Relaxed structures: β-In0.5Ga1.5O3/β-Al0.75In0.25GaO3 on β-In0.25Ga1.75O3(−201)

Each layer is strained to the substrate's lattice, and an alloy is one ordered cell. In a superlattice, the layers' middles were held while the interfaces relaxed.

A superlattice of the two layers (Al9Ga30In9O72), relaxed in r2SCAN:
120
Lattice="14.9957 0 0 0 3.086 0 5.961 0 28.3878" pbc="T T T"
O 13.352 0 0.869
O 3.178 0 1.026
O 11.13 1.543 0.96
O 5.771 1.543 1.11
O 0.79 1.543 1.233
O 8.304 0 1.292
Ga 14.949 0 1.768
Ga 7.429 1.543 1.785
Ga 11.245 1.543 2.816
Ga 3.405 0 2.883
O 10.338 0 3.288
O 2.54 1.543 3.443
O 15.146 0 3.638
O 7.423 1.543 3.625
O 5.067 0 3.695
O 12.844 1.543 3.695
In 8.614 0 4.596
Al 13.515 0 4.629
Al 1.117 1.543 4.613
Al 5.739 1.543 4.623
O 1.782 0 5.576
O 6.673 0 5.635
O 14.467 1.543 5.57
O 9.429 1.543 5.727
O 12.052 0 5.832
O 4.319 1.543 5.809
Ga 11.139 1.543 6.32
Ga 3.462 0 6.364
Ga 14.733 1.543 7.423
Ga 6.907 0 7.497
O 13.873 0 7.959
O 6.05 1.543 8.054
O 3.665 0 8.24
O 10.973 1.543 8.183
O 8.573 0 8.303
O 16.347 1.543 8.302
Al 2.022 0 9.225
In 12.138 0 9.227
Al 4.641 1.543 9.246
Al 9.259 1.543 9.207
O 5.308 0 10.198
O 2.987 1.543 10.196
O 10.205 0 10.256
O 7.838 1.543 10.441
O 12.956 1.543 10.364
O 15.564 0 10.453
Ga 6.984 0 11.013
Ga 14.665 1.543 10.983
Ga 10.477 0 12.126
Ga 3.217 1.543 12.059
O 17.354 0 12.595
O 9.62 1.543 12.663
O 7.12 0 12.893
O 14.52 1.543 12.851
O 12.127 0 12.973
O 4.811 1.543 12.961
Al 5.471 0 13.885
In 15.67 0 13.907
Ga 8.17 1.543 13.926
Al 12.803 1.543 13.886
O 8.873 0 14.907
O 13.736 0 14.938
O 6.397 1.543 14.877
O 4.036 0 15.14
O 11.394 1.543 15.114
O 16.449 1.543 15.079
Ga 10.562 0 15.708
Ga 18.154 1.543 15.715
Ga 6.566 1.543 16.726
Ga 14.002 0 16.805
O 5.771 0 17.353
O 8.23 1.543 17.445
O 13.199 1.543 17.387
O 10.817 0 17.577
O 18.056 1.543 17.586
O 15.623 0 17.702
In 4.12 0 18.701
In 8.911 0 18.663
Ga 11.772 1.543 18.664
Ga 16.266 1.543 18.694
O 12.401 0 19.681
O 10.016 1.543 19.739
O 17.22 0 19.792
O 4.788 1.543 19.929
O 14.831 1.543 19.994
O 7.282 0 20.068
Ga 14.02 0 20.578
Ga 6.444 1.543 20.647
Ga 10.064 1.543 21.584
Ga 17.483 0 21.653
O 9.227 0 22.163
O 16.673 1.543 22.237
O 11.72 1.543 22.302
O 14.284 0 22.439
O 6.492 1.543 22.493
O 19.103 0 22.551
In 7.58 0 23.53
In 12.388 0 23.531
Ga 15.235 1.543 23.498
Ga 19.732 1.543 23.567
O 15.86 0 24.526
O 5.679 0 24.635
O 13.492 1.543 24.576
O 8.242 1.543 24.754
O 18.295 1.543 24.826
O 10.751 0 24.901
Ga 17.485 0 25.4
Ga 9.9 1.543 25.439
Ga 13.568 1.543 26.417
Ga 5.906 0 26.488
O 12.722 0 26.982
O 15.228 1.543 27.135
O 20.095 1.543 27.091
O 7.54 0 27.348
O 17.806 0 27.252
O 9.926 1.543 27.281
In 11.029 0 28.305
Ga 8.182 1.543 28.348
Al 18.703 1.543 28.282
In 15.925 0 28.351
